Relaxed structures: Na(110) on N-ended Ta2N(0001) (ε-Fe2N structure)

The metal film is strained to fit the substrate, and the learned potential PET-MAD placed it. DFT then relaxed the substrate's upper half and the film's two nearest planes, with the rest of the film rigid.

The interface (24 N, 32 Na and 48 Ta atoms), relaxed in r2SCAN+rVV10:
104
Lattice="0 9.1434 0 -10.5579 0 0 0 0 30.3638" pbc="T T F"
Ta -8.715 -0.001 5.504
Ta -3.436 -0.001 5.504
Ta -6.197 1.595 5.501
Ta -0.919 1.595 5.501
Ta -8.836 2.978 5.5
Ta -3.557 2.978 5.5
Ta -6.075 4.571 5.504
Ta -0.796 4.571 5.504
Ta -8.837 6.167 5.501
Ta -3.558 6.167 5.501
Ta -6.196 7.549 5.5
Ta -0.917 7.549 5.5
N -5.278 0 6.625
N 0.001 0 6.625
N -7.918 4.572 6.625
N -2.639 4.572 6.625
Ta -7.027 0 7.868
Ta -1.748 0 7.868
Ta -9.684 1.514 7.87
Ta -4.405 1.514 7.87
Ta -7.045 3.058 7.87
Ta -1.766 3.058 7.87
Ta -9.666 4.572 7.868
Ta -4.387 4.572 7.868
Ta -7.045 6.085 7.87
Ta -1.766 6.085 7.87
Ta -9.684 7.63 7.87
Ta -4.405 7.63 7.87
N -7.918 1.524 9.115
N -2.639 1.524 9.115
N -5.279 3.048 9.115
N 0 3.048 9.115
N -5.279 6.096 9.115
N 0 6.096 9.115
N -7.918 7.62 9.115
N -2.639 7.62 9.115
Ta -8.797 0 10.362
Ta -3.514 0 10.357
Ta -6.168 1.538 10.36
Ta -0.886 1.534 10.366
Ta -8.799 3.043 10.386
Ta -3.52 3.046 10.374
Ta -6.149 4.572 10.39
Ta -0.866 4.573 10.384
Ta -8.799 6.101 10.384
Ta -3.52 6.102 10.377
Ta -6.167 7.607 10.363
Ta -0.886 7.61 10.37
N -5.28 0.001 11.517
N -0.004 -0.001 11.536
N -7.914 4.574 11.579
N -2.635 4.575 11.56
Ta -7.082 0.004 12.727
Ta -1.818 0.01 12.755
Ta -9.676 1.547 12.783
Ta -4.4 1.552 12.756
Ta -7.017 3.003 12.815
Ta -1.732 3.009 12.791
Ta -9.706 4.58 12.823
Ta -4.414 4.574 12.819
Ta -7.004 6.144 12.806
Ta -1.735 6.137 12.802
Ta -9.664 7.6 12.793
Ta -4.39 7.601 12.767
N -7.936 1.502 13.821
N -2.657 1.523 13.77
N -5.255 3.039 13.84
N -10.55 3.052 13.841
N -5.255 6.097 13.846
N -7.921 7.647 13.82
N -2.647 7.63 13.822
N -10.554 6.118 13.884
Na -6.048 4.46 15.616
Na -1.099 4.546 15.573
Na -8.788 6.279 15.625
Na -0.902 8.208 15.583
Na -3.733 2.14 15.746
Na -9.12 2.488 15.712
Na -6.958 9.099 15.706
Na -3.927 6.88 15.751
Na -1.034 1.875 18.7
Na -4.884 0.64 18.828
Na -7.442 2.994 18.834
Na -3.608 4.244 18.776
Na -6.317 6.494 18.817
Na -8.991 8.756 18.78
Na -10.138 5.232 18.885
Na -2.205 7.543 18.954
Na -6.878 0.126 21.878
Na -2.919 1.269 21.878
Na -9.518 2.412 21.878
Na -5.559 3.555 21.878
Na -1.599 4.698 21.878
Na -8.198 5.841 21.878
Na -4.239 6.984 21.878
Na -0.28 8.127 21.878
Na -4.899 0.698 24.855
Na -0.939 1.841 24.855
Na -7.538 2.983 24.855
Na -3.579 4.126 24.855
Na -10.178 5.269 24.855
Na -6.218 6.412 24.855
Na -2.259 7.555 24.855
Na -8.858 8.698 24.855

The strained film alone (32 Na atoms), relaxed in r2SCAN+rVV10:
32
Lattice="0 9.1434 0 -10.5579 0 0 0 0 30.3638" pbc="T T F"
Na -3.072 1.555 15.848
Na -5.706 3.815 15.845
Na -8.382 6.062 15.845
Na -0.476 8.356 15.848
Na -6.959 0.325 15.858
Na -9.601 2.592 15.865
Na -1.623 4.916 15.883
Na -4.259 7.221 15.856
Na -4.92 0.737 18.838
Na -0.996 1.899 18.831
Na -7.56 3.017 18.84
Na -3.635 4.189 18.813
Na -6.272 6.478 18.804
Na -8.923 8.752 18.807
Na -10.189 5.305 18.865
Na -2.281 7.591 18.864
Na -6.878 0.126 21.878
Na -2.919 1.269 21.878
Na -9.518 2.412 21.878
Na -5.559 3.555 21.878
Na -1.599 4.698 21.878
Na -8.198 5.841 21.878
Na -4.239 6.984 21.878
Na -0.28 8.127 21.878
Na -4.899 0.698 24.855
Na -0.939 1.841 24.855
Na -7.538 2.983 24.855
Na -3.579 4.126 24.855
Na -10.178 5.269 24.855
Na -6.218 6.412 24.855
Na -2.259 7.555 24.855
Na -8.858 8.698 24.855

The substrate's slab alone (24 N and 48 Ta atoms), relaxed in r2SCAN+rVV10:
72
Lattice="0 9.1434 0 -10.5579 0 0 0 0 30.3638" pbc="T T F"
Ta -8.715 -0.001 5.504
Ta -3.436 -0.001 5.504
Ta -6.197 1.595 5.501
Ta -0.919 1.595 5.501
Ta -8.836 2.978 5.5
Ta -3.557 2.978 5.5
Ta -6.075 4.571 5.504
Ta -0.796 4.571 5.504
Ta -8.837 6.167 5.501
Ta -3.558 6.167 5.501
Ta -6.196 7.549 5.5
Ta -0.917 7.549 5.5
N -5.278 0 6.625
N 0.001 0 6.625
N -7.918 4.572 6.625
N -2.639 4.572 6.625
Ta -7.027 0 7.868
Ta -1.748 0 7.868
Ta -9.684 1.514 7.87
Ta -4.405 1.514 7.87
Ta -7.045 3.058 7.87
Ta -1.766 3.058 7.87
Ta -9.666 4.572 7.868
Ta -4.387 4.572 7.868
Ta -7.045 6.085 7.87
Ta -1.766 6.085 7.87
Ta -9.684 7.63 7.87
Ta -4.405 7.63 7.87
N -7.918 1.524 9.115
N -2.639 1.524 9.115
N -5.279 3.048 9.115
N 0 3.048 9.115
N -5.279 6.096 9.115
N 0 6.096 9.115
N -7.918 7.62 9.115
N -2.639 7.62 9.115
Ta -8.789 0 10.378
Ta -3.51 0 10.378
Ta -6.164 1.532 10.377
Ta -0.885 1.532 10.377
Ta -8.804 3.04 10.377
Ta -3.525 3.04 10.377
Ta -6.149 4.572 10.378
Ta -0.87 4.572 10.378
Ta -8.804 6.104 10.377
Ta -3.525 6.104 10.377
Ta -6.164 7.612 10.377
Ta -0.885 7.612 10.377
N -5.279 0 11.552
N 0 0 11.552
N -7.919 4.572 11.552
N -2.64 4.572 11.552
Ta -7.085 0 12.804
Ta -1.806 0 12.804
Ta -9.656 1.563 12.803
Ta -4.377 1.563 12.803
Ta -7.016 3.008 12.804
Ta -1.737 3.008 12.804
Ta -9.724 4.572 12.804
Ta -4.445 4.572 12.804
Ta -7.016 6.134 12.803
Ta -1.737 6.134 12.803
Ta -9.655 7.58 12.804
Ta -4.377 7.58 12.804
N -7.919 1.524 13.729
N -2.64 1.524 13.729
N -5.279 3.048 13.728
N 0 3.048 13.728
N -5.28 6.096 13.729
N -0.001 6.096 13.729
N -7.919 7.62 13.728
N -2.64 7.62 13.728

The strained film alone (32 Na atoms), relaxed in r2SCAN+rVV10:
32
Lattice="0 9.1434 0 -10.5579 0 0 0 0 30.3638" pbc="T T F"
Na -3.534 0.989 15.897
Na -10.132 2.132 15.897
Na -6.173 3.275 15.897
Na -2.214 4.417 15.897
Na -8.813 5.56 15.897
Na -4.853 6.703 15.897
Na -0.894 7.846 15.897
Na -7.493 8.989 15.897
Na -5.513 0.417 18.874
Na -1.554 1.56 18.874
Na -8.153 2.703 18.874
Na -4.193 3.846 18.874
Na -0.234 4.989 18.874
Na -6.833 6.132 18.874
Na -2.874 7.275 18.874
Na -9.472 8.418 18.874
Na -3.534 0.989 21.85
Na -10.132 2.132 21.85
Na -6.173 3.275 21.85
Na -2.214 4.417 21.85
Na -8.813 5.56 21.85
Na -4.853 6.703 21.85
Na -0.894 7.846 21.85
Na -7.493 8.989 21.85
Na -5.513 0.417 24.826
Na -1.554 1.56 24.826
Na -8.153 2.703 24.826
Na -4.193 3.846 24.826
Na -0.234 4.989 24.826
Na -6.833 6.132 24.826
Na -2.874 7.275 24.826
Na -9.472 8.418 24.826
